Relaxed surfaces of Sc5Si3 (P63/mcm)

Miller indices refer to the conventional cell with roughly a = 7.9 Å, c = 5.8 Å. A slab's termination, or an adsorbate's site, needn't be the most stable one. Unless it was free, the lattice is the bulk crystal's, which may come from another functional.

A (30-31) slab (50 Sc and 30 Si atoms), relaxed in r2SCAN:
80
Lattice="7.8888 0 0 3.9444 18.7837 0 0 0 25.7923" pbc="T T F"
Sc 3.585 4.283 7.688
Sc 6.929 6.063 7.67
Si 6.139 3.436 7.811
Si 4.822 12.34 8.222
Sc 10.122 12.796 8.215
Si 1.569 5.975 8.517
Sc 4.045 7.166 8.745
Sc 8.969 8.802 8.686
Sc 7.714 0.951 8.778
Si 2.287 2.219 8.781
Sc 7.032 18.443 8.948
Sc 5.753 14.886 9.135
Si 6.396 8.514 9.371
Si 10.984 15.061 9.4
Sc 4.002 10.075 9.573
Sc 8.07 3.745 9.67
Si 5.51 4.967 9.703
Sc 6.882 11.663 9.663
Sc 4.875 2.15 9.865
Si 4.786 17.586 10.205
Sc 9.872 17.606 10.269
Si 9.443 11.313 10.439
Sc 8.867 14.422 10.749
Sc 7.803 6.455 10.775
Sc 3.951 12.755 10.821
Sc 2.996 4.951 10.885
Si 2.417 7.961 10.88
Sc 1.995 1.58 11.384
Si 7.063 1.624 11.391
Si 6.345 13.975 11.616
Sc 7.923 9.226 11.716
Sc 6.91 17.066 11.806
Sc 4.917 7.724 11.871
Si 5.495 10.69 11.916
Sc 3.953 15.461 11.93
Sc 5.865 4.262 12.375
Si 8.718 4.274 12.379
Sc 7.882 11.92 12.846
Si 9.44 16.719 12.756
Sc 4.914 0.976 12.933
Sc 2.975 10.353 12.859
Sc 3.952 18.192 12.946
Si 10.282 13.394 13.036
Sc 2.024 7.067 13.418
Si 7.06 7.055 13.413
Si 2.393 0.639 13.876
Sc 2.971 3.605 13.922
Sc 7.88 14.652 13.862
Sc 4.923 13.047 13.986
Sc 7.854 2.103 14.076
Si 5.488 16.138 14.177
Sc 5.894 9.749 14.408
Si 8.715 9.705 14.402
Si 5.472 3.368 14.912
Sc 4.893 6.378 14.907
Sc 7.974 4.874 15.018
Sc 10.855 15.691 15.043
Sc 7.882 17.358 14.972
Si 6.334 0.016 15.354
Sc 9.85 12.506 15.523
Si 7.047 12.527 15.587
Sc 3.014 9.179 15.927
Si 2.378 6.363 16.089
Sc 7.708 7.584 16.123
Sc 4.951 18.449 16.129
Sc 3.886 1.254 16.219
Si 1.493 2.815 16.421
Si 8.737 15.052 16.392
Sc 6.08 15.227 16.657
Sc 4.801 11.669 16.844
Sc 3.843 4.163 17.048
Si 5.602 9.11 17.011
Sc 8.063 10.378 17.014
Sc 6.809 2.527 17.107
Si 6.32 5.354 17.276
Sc 9.599 17.317 17.578
Si 7.011 17.773 17.571
Si 1.75 7.893 17.981
Sc 8.848 5.266 18.123
Sc 4.304 7.046 18.104
